Relaxed surfaces of FeNi4Mn2Cd4 (P4/mmm)

Miller indices refer to the conventional cell with roughly a = 8.1 Å, c = 2.9 Å. A slab's termination, or an adsorbate's site, needn't be the most stable one. Unless it was free, the lattice is the bulk crystal's, which may come from another functional.

A (100) slab (16 Cd, 4 Fe, 8 Mn and 16 Ni atoms, net moment 52.4 μB), relaxed in r2SCAN:
44
Lattice="2.8107 0 0 0 15.9176 0 0 0 30.2976" pbc="T T F"
Mn 1.405 0 7.146
Cd 1.405 2.361 8.927
Cd 1.405 5.709 8.947
Cd 1.405 10.208 8.947
Cd 1.405 13.556 8.927
Ni 0 0 9.128
Ni 0 7.959 9.245
Fe 1.405 0 11.117
Fe 1.405 7.959 11.13
Ni 0 1.915 11.223
Mn 1.405 3.985 11.249
Mn 1.405 11.933 11.249
Ni 0 14.002 11.223
Ni 0 6.037 11.321
Ni 0 9.881 11.321
Ni 0 0 13.056
Ni 0 7.959 13.101
Cd 1.405 2.346 13.565
Cd 1.405 5.584 13.629
Cd 1.405 10.334 13.629
Cd 1.405 13.571 13.565
Mn 1.405 0 15.134
Mn 1.405 7.959 15.163
Cd 1.405 2.375 16.668
Cd 1.405 5.612 16.733
Cd 1.405 10.305 16.733
Cd 1.405 13.543 16.668
Ni 0 0 17.196
Ni 0 7.959 17.242
Ni 0 1.922 18.977
Mn 1.405 3.974 19.048
Mn 1.405 11.943 19.048
Ni 0 13.995 18.977
Ni 0 6.044 19.074
Ni 0 9.874 19.074
Fe 1.405 0 19.168
Fe 1.405 7.959 19.18
Ni 0 0 21.052
Ni 0 7.959 21.17
Cd 1.405 2.249 21.351
Cd 1.405 5.597 21.371
Cd 1.405 10.32 21.371
Cd 1.405 13.668 21.351
Mn 1.405 7.959 23.151

A (221) slab (24 Cd, 6 Fe, 12 Mn and 24 Ni atoms, net moment 77.3 μB), relaxed in r2SCAN with the first 22 atoms held:
66
Lattice="9.7438 0 0 3.243 9.1883 0 0 0 25.0476" pbc="T T F"
Cd 0.526 0.372 11.167
Cd 5.99 0.163 11.53
Fe 4.069 2.879 11.53
Ni 6.447 2.899 11.494
Mn 8.94 2.879 11.53
Ni 4.879 5.115 11.494
Cd 2.147 5.594 11.53
Mn 5.69 7.473 11.53
Ni 3.258 0.642 11.565
Ni 1.69 2.858 11.565
Cd 7.611 5.385 11.892
Cd 11.891 8.413 13.156
Fe 2.447 1.731 13.518
Mn 7.319 1.731 13.518
Ni 4.825 1.752 13.483
Ni 3.258 3.967 13.483
Cd 10.269 4.447 13.518
Mn 4.069 6.325 13.518
Cd 7.611 8.204 13.518
Ni 9.812 1.711 13.553
Ni 4.879 8.684 13.553
Cd 5.99 4.238 13.88
Cd 4.444 3.144 7.271
Cd 10.635 7.524 7.288
Fe 6.975 4.935 7.491
Mn 5.469 0.413 7.606
Cd 9.348 2.645 7.57
Mn 2.21 5.019 7.606
Cd 5.605 7.935 7.57
Ni 9.425 5.242 7.86
Ni 8.08 7.143 7.86
Ni 6.795 2.534 8.197
Ni 4.651 5.564 8.197
Cd 2.277 1.611 9.031
Cd 7.994 0.581 9.331
Cd 3.209 7.345 9.331
Ni 4.908 1.728 9.625
Fe 5.694 4.028 9.595
Ni 3.263 4.054 9.625
Ni 8.073 4.158 9.57
Ni 6.608 6.228 9.57
Mn 10.521 4.036 9.663
Mn 7.307 8.578 9.663
Cd 9.512 6.73 10.134
Cd 9.99 7.068 14.914
Ni 3.253 0.556 15.422
Mn 5.738 0.574 15.384
Ni 1.607 2.882 15.422
Mn 2.451 5.22 15.384
Ni 8.187 0.452 15.478
Fe 0.822 0.582 15.453
Ni 3.151 7.57 15.478
Cd 8.265 4.029 15.717
Cd 6.55 6.453 15.717
Cd 4.238 2.998 16.017
Ni 9.465 2.076 16.85
Ni 5.108 8.234 16.85
Ni 11.423 6.655 17.187
Ni 10.078 8.556 17.187
Mn 10.791 4.197 17.441
Mn 7.549 8.779 17.441
Cd 6.911 1.965 17.478
Cd 4.153 5.863 17.478
Fe 12.528 8.863 17.556
Cd 2.072 1.466 17.777
Cd 8.868 6.274 17.76

A (301) slab (24 Cd, 6 Fe, 12 Mn and 24 Ni atoms, net moment 77.4 μB), relaxed in r2SCAN with the first 26 atoms held:
66
Lattice="7.9588 0 0 0 11.5948 0 0 0 25.7369" pbc="T T F"
Cd 2.352 1.451 10.83
Cd 5.606 1.451 10.83
Fe 0 5.11 11.049
Mn 3.979 5.11 11.049
Cd 2.352 8.768 11.267
Cd 5.606 8.768 11.267
Ni 0 2.771 11.48
Mn 0 0.334 12.013
Ni 1.919 6.132 12.013
Ni 6.04 6.132 12.013
Ni 0 9.493 12.547
Cd 2.352 3.495 12.759
Cd 5.606 3.495 12.759
Fe 0 7.154 12.978
Mn 3.979 7.154 12.978
Cd 2.352 10.812 13.196
Cd 5.606 10.812 13.196
Ni 0 4.814 13.409
Mn 0 2.378 13.942
Ni 1.919 8.176 13.942
Ni 6.04 8.176 13.942
Ni 0 11.537 14.476
Cd 2.352 5.539 14.688
Cd 5.606 5.539 14.688
Fe 0 9.198 14.907
Mn 3.979 9.198 14.907
Fe 0.042 1.183 7.297
Cd 1.704 4.334 7.287
Cd 6.201 4.384 7.347
Mn 3.815 0.584 8.168
Mn 0.452 8.265 8.236
Cd 6.269 10.766 8.212
Ni 5.999 1.932 8.327
Ni 1.326 11.033 8.283
Ni 1.889 1.986 8.386
Cd 3.51 9.365 8.595
Ni 0.055 5.695 8.784
Mn 3.971 3.233 8.962
Fe 7.916 3.195 9.051
Cd 2.546 6.566 9.167
Cd 5.624 6.737 9.197
Ni 7.94 0.893 9.637
Ni 1.912 4.106 10.112
Ni 6.023 4.124 10.124
Mn 0.126 10.054 10.172
Ni 7.956 7.537 10.587
Cd 2.457 1.533 15.008
Cd 5.436 1.644 15.064
Ni 0.001 6.773 15.377
Mn 0.015 4.29 15.801
Ni 1.926 10.294 15.776
Ni 6.04 10.311 15.771
Ni 7.919 1.749 16.247
Cd 2.338 7.665 16.652
Cd 5.536 7.697 16.65
Mn 3.995 11.193 16.815
Fe 7.958 11.088 16.935
Ni 7.924 8.657 17.212
Ni 1.918 0.738 17.412
Ni 6.064 0.805 17.448
Ni 6.52 3.233 17.375
Mn 7.79 6.163 17.753
Cd 3.975 2.353 17.9
Cd 1.111 3.155 18.152
Cd 1.905 9.936 18.519
Cd 6.044 9.966 18.524

A (100) slab (8 Cd, 2 Fe, 4 Mn and 8 Ni atoms, net moment 26.3 μB), relaxed in r2SCAN with the first 7 atoms held:
22
Lattice="2.8107 0 0 0 7.9588 0 0 0 28.6705" pbc="T T F"
Ni 0 0 13.089
Cd 1.405 2.352 13.522
Cd 1.405 5.606 13.522
Mn 1.405 0 15.149
Cd 1.405 2.352 16.776
Cd 1.405 5.606 16.776
Ni 0 0 17.209
Mn 1.405 0 7.15
Cd 1.405 2.359 8.896
Cd 1.405 5.599 8.896
Ni 0 0 9.135
Fe 1.405 0 11.135
Ni 0 1.911 11.195
Mn 1.405 3.979 11.216
Ni 0 6.048 11.195
Ni 0 1.924 19.075
Mn 1.405 3.979 19.149
Ni 0 6.034 19.075
Fe 1.405 0 19.181
Ni 0 0 21.073
Cd 1.405 2.226 21.435
Cd 1.405 5.732 21.435

A (211) slab (20 Cd, 5 Fe, 10 Mn and 20 Ni atoms, net moment 65.3 μB), relaxed in r2SCAN with the first 20 atoms held:
55
Lattice="8.4405 0 0 -1.8719 9.5623 0 0 0 25.0881" pbc="T T F"
Mn 1.412 4.407 10.749
Cd -1.058 7.534 11.2
Ni 7.442 4.761 11.281
Cd -0.122 2.149 11.602
Ni 5.633 2.81 11.813
Mn 6.101 0.361 11.852
Fe 5.165 5.142 11.852
Ni 4.697 7.474 11.891
Cd 2.011 8.134 12.102
Ni 2.887 5.522 12.423
Cd 2.947 2.75 12.504
Mn 0.477 5.876 12.955
Cd 6.447 9.003 13.405
Ni 6.506 6.23 13.486
Cd 7.383 3.618 13.807
Ni 4.697 4.279 14.018
Mn 5.165 1.83 14.057
Fe 4.229 6.611 14.057
Ni 3.761 8.943 14.096
Cd 2.947 0.041 14.307
Cd 5.793 0.113 7.43
Cd 2.755 0.308 7.419
Fe 6.933 2.723 7.471
Cd 4.544 4.956 7.666
Ni -0.089 0.793 8.092
Ni 4.656 2.383 8.144
Cd 1.16 5.695 8.134
Mn -1.234 7.617 8.089
Ni 7.186 5.048 8.236
Mn 2.227 2.857 8.546
Ni -0.056 3.186 9.197
Ni 6.625 1.486 9.637
Fe 6.006 3.726 9.67
Ni 5.724 6.198 9.729
Mn 5.307 8.679 9.705
Cd 3.168 6.681 9.852
Cd 1.442 0.388 10.089
Ni 3.753 4.027 10.196
Cd 4.063 1.17 10.314
Ni 2.017 7.062 14.646
Cd 1.952 4.348 14.8
Cd 0.716 1.778 15.159
Mn -0.352 7.069 15.229
Ni 5.692 7.522 15.588
Ni 7.05 0.269 15.74
Ni 3.838 5.68 16.107
Ni 4.776 0.765 16.199
Mn 4.205 3.244 16.256
Fe 3.521 8.013 16.385
Cd 6.383 5.194 16.496
Ni 1.156 8.481 16.612
Cd 6.831 2.462 16.976
Mn -1.318 8.965 16.967
Cd 1.508 6.01 17.243
Cd 2.632 1.281 17.57

A (111) slab (20 Cd, 5 Fe, 10 Mn and 20 Ni atoms, net moment 65.4 μB), relaxed in r2SCAN with the first 21 atoms held:
55
Lattice="8.4405 0 0 0.9359 8.3884 0 0 0 26.3016" pbc="T T F"
Mn 7.037 2.52 10.962
Mn 3.284 6.714 10.962
Cd 0.814 0.728 11.191
Ni 6.569 0.146 11.568
Ni 0.874 6.512 11.568
Cd 3.883 0.386 12.219
Cd 0.814 3.816 12.219
Fe 7.037 6.295 12.219
Ni 6.569 4.056 12.87
Ni 4.759 6.078 12.87
Cd 3.883 3.473 13.247
Mn 6.101 1.682 13.476
Mn 2.348 5.876 13.476
Cd 9.255 8.279 13.705
Ni 8.378 5.675 14.083
Ni 6.569 7.697 14.083
Cd 8.319 2.979 14.733
Fe 6.101 5.458 14.733
Cd 3.883 7.937 14.733
Ni 5.633 3.218 15.384
Ni 3.823 5.241 15.384
Cd 6.063 1.845 7.001
Cd 2.506 5.821 7.001
Fe 8.942 8 7.241
Cd 5.88 5.26 7.834
Ni 8.474 5.784 7.993
Ni 6.688 7.78 7.993
Mn 7.937 3.35 8.494
Mn 4.209 7.517 8.494
Cd 1.791 1.602 8.604
Ni 7.558 0.981 9.091
Ni 1.813 7.402 9.091
Cd 4.783 1.332 9.615
Cd 1.854 4.606 9.615
Fe 7.976 7.135 9.753
Ni 7.521 4.883 10.355
Ni 5.686 6.933 10.355
Cd 4.866 4.354 10.591
Cd 2.705 2.42 15.797
Mn 5.272 0.897 15.938
Mn 1.476 5.14 15.938
Cd 8.235 7.367 16.174
Ni 7.493 4.82 16.554
Ni 5.621 6.912 16.554
Ni 7.028 2.451 17.126
Ni 3.215 6.713 17.126
Fe 5.264 4.71 17.295
Cd 0.725 0.649 17.604
Ni 4.593 2.461 17.649
Ni 2.955 4.292 17.649
Mn 3.519 0.206 17.994
Mn 0.595 3.474 17.994
Cd 6.28 0.633 18.747
Cd 1.325 6.171 18.747
Cd 6.94 6.209 18.835

A (211) slab (20 Cd, 5 Fe, 10 Mn and 20 Ni atoms, net moment 65.3 μB), relaxed in r2SCAN with the first 20 atoms held:
55
Lattice="8.4405 0 0 -1.8719 9.5623 0 0 0 24.9581" pbc="T T F"
Ni 2.887 5.522 10.619
Cd 2.947 2.75 10.7
Mn 0.477 5.876 11.151
Cd 6.447 9.003 11.602
Ni 6.506 6.23 11.683
Cd 7.383 3.618 12.004
Ni 4.697 4.279 12.215
Mn 5.165 1.83 12.254
Fe 4.229 6.611 12.254
Ni 3.761 8.943 12.293
Cd 2.947 0.041 12.504
Ni 1.951 6.991 12.825
Cd 2.011 4.219 12.906
Mn -0.459 7.345 13.357
Cd 7.383 0.91 13.807
Ni 5.571 7.7 13.888
Cd 6.447 5.087 14.209
Ni 3.761 5.748 14.42
Mn 4.229 3.299 14.459
Fe 3.293 8.08 14.459
Cd -0.306 5.671 7.039
Cd 1.233 0.715 7.731
Ni -0.046 3.145 7.669
Fe 6.082 3.709 7.754
Mn 5.191 8.606 7.9
Ni 5.705 6.069 8.029
Cd 3.147 6.469 7.982
Cd 4.155 1.359 8.097
Ni 6.893 1.471 8.194
Ni 3.863 4.02 8.542
Mn 1.412 4.475 9.012
Cd -0.913 7.512 9.301
Ni 7.445 4.653 9.51
Ni 5.641 2.811 9.984
Mn 6.031 0.384 10.114
Cd 0.166 1.991 10.128
Fe 5.177 5.141 10.056
Ni 4.712 7.512 10.074
Cd 2.029 8.063 10.213
Cd 1.722 1.687 14.378
Ni 4.677 0.854 14.542
Ni 1.047 8.566 15.01
Cd 0.891 5.74 15.279
Mn -1.366 8.715 15.482
Ni 4.646 9.232 15.99
Ni 3.417 2.214 16.373
Cd 6.111 2.323 16.471
Cd 5.3 6.75 16.487
Ni 2.743 7.172 16.499
Mn 3.265 4.677 16.64
Ni 1.88 0.584 16.802
Cd 0.734 3.064 16.834
Fe 2.43 9.541 16.763
Cd 0.399 7.713 17.576
Mn 8.04 0.472 17.667

A (201) slab (20 Cd, 5 Fe, 10 Mn and 20 Ni atoms, net moment 65.4 μB), relaxed in r2SCAN with the first 22 atoms held:
55
Lattice="7.9588 0 0 0 9.7438 0 0 0 25.8588" pbc="T T F"
Mn 0 0.803 10.843
Ni 0 3.297 10.802
Fe 0 5.675 10.843
Mn 3.979 5.675 10.843
Ni 0 8.054 10.883
Cd 2.352 9.218 11.782
Cd 5.606 9.218 11.782
Ni 1.919 6.486 11.991
Ni 6.04 6.486 11.991
Cd 2.352 3.754 12.2
Cd 5.606 3.754 12.2
Mn 0 2.425 13.139
Ni 0 4.918 13.098
Fe 0 7.297 13.139
Mn 3.979 7.297 13.139
Ni 0 9.675 13.179
Cd 2.352 1.096 14.077
Cd 5.606 1.096 14.077
Ni 1.919 8.107 14.286
Ni 6.04 8.107 14.286
Cd 2.352 5.375 14.496
Cd 5.606 5.375 14.496
Cd 1.815 5.588 7.06
Cd 2.378 0.451 7.622
Cd 5.333 0.298 7.75
Ni 1.908 3.095 7.877
Ni 6.053 2.89 7.976
Mn 4.027 4.243 8.491
Fe 7.894 4.17 8.452
Ni 0.045 1.705 8.608
Mn 7.893 8.985 8.569
Ni 0.007 6.509 8.72
Cd 5.544 7.356 9.203
Cd 2.391 7.516 9.333
Ni 1.922 4.784 9.739
Ni 6.037 4.759 9.762
Cd 2.483 1.945 10.114
Cd 5.413 1.886 10.2
Ni 7.954 1.269 15.344
Ni 0.002 6.272 15.305
Mn 7.682 3.748 15.413
Fe 0.027 8.654 15.494
Cd 4.11 3.264 15.683
Mn 3.946 8.336 15.733
Ni 5.982 9.578 16.331
Ni 1.961 0.047 16.413
Ni 1.712 7.452 16.642
Ni 6.335 2.136 16.852
Cd 1.61 2.571 17.131
Mn 4.091 0.937 17.286
Cd 6.456 7.261 17.311
Mn 0.913 5.322 17.386
Fe 7.865 0.395 17.563
Cd 6.022 4.494 17.719
Cd 3.661 6.206 17.768

A (311) slab (24 Cd, 6 Fe, 12 Mn and 24 Ni atoms, net moment 78.3 μB), relaxed in r2SCAN with the first 26 atoms held:
66
Lattice="8.4405 0 0 -2.8078 11.2497 0 0 0 25.9714" pbc="T T F"
Cd -0.122 1.27 10.94
Mn 5.165 3.74 11.111
Mn -0.459 9.365 11.111
Cd 2.011 6.211 11.282
Ni 5.633 1.346 11.629
Ni 5.571 9.817 11.563
Cd 2.947 2.036 11.707
Fe 3.293 10.302 12.048
Cd 6.447 7.318 12.39
Ni 3.761 8.007 12.467
Ni 1.015 10.787 12.534
Cd 7.383 3.143 12.815
Mn 4.229 5.613 12.986
Mn -1.395 11.238 12.986
Cd 1.075 8.084 13.157
Ni 7.442 0.44 13.438
Ni 4.697 3.219 13.504
Cd 2.011 3.909 13.581
Fe 5.165 0.925 13.923
Cd 5.511 9.191 14.265
Ni 2.825 9.881 14.342
Ni 2.887 1.41 14.409
Cd 6.447 5.016 14.69
Mn 0.477 1.862 14.861
Mn 3.293 7.487 14.861
Cd 0.139 9.957 15.032
Cd -1.323 8.027 6.797
Mn 1.316 5.824 7.414
Cd 2.634 9.335 7.948
Mn 8.012 0.503 8.004
Fe 5.057 6.757 8.197
Ni 5.242 9.274 8.243
Ni -0.967 5.986 8.252
Cd -0.077 3.457 8.375
Cd -0.882 10.327 8.466
Cd 3.253 4.293 8.933
Ni 2.826 6.943 8.94
Ni 5.865 4.551 8.999
Mn 6.028 2.048 9.222
Mn 0.476 7.693 9.191
Ni -1.908 7.805 9.786
Ni 3.841 10.841 9.764
Cd 4.068 0.085 9.855
Fe 4.25 8.446 10.171
Ni 4.702 6.137 10.549
Ni 1.967 8.875 10.725
Cd -0.733 5.296 10.803
Cd 0.791 5.878 15.115
Ni 6.498 2.335 15.24
Ni 3.742 5.114 15.416
Fe 4.206 2.793 15.8
Cd 4.51 11.132 16.129
Ni 4.679 0.448 16.21
Ni 1.932 3.426 16.213
Mn -0.481 3.662 16.659
Mn 2.354 9.263 16.79
Cd 2.061 0.658 16.947
Ni 2.472 6.802 16.951
Cd 5.249 6.89 16.964
Ni 5.532 4.171 17.063
Cd -0.269 7.604 17.233
Ni 0.984 5.221 17.746
Fe 3.315 4.7 17.769
Cd 6.238 1.796 17.978
Ni 3.711 2.414 17.984
Cd 1.2 2.811 18.766
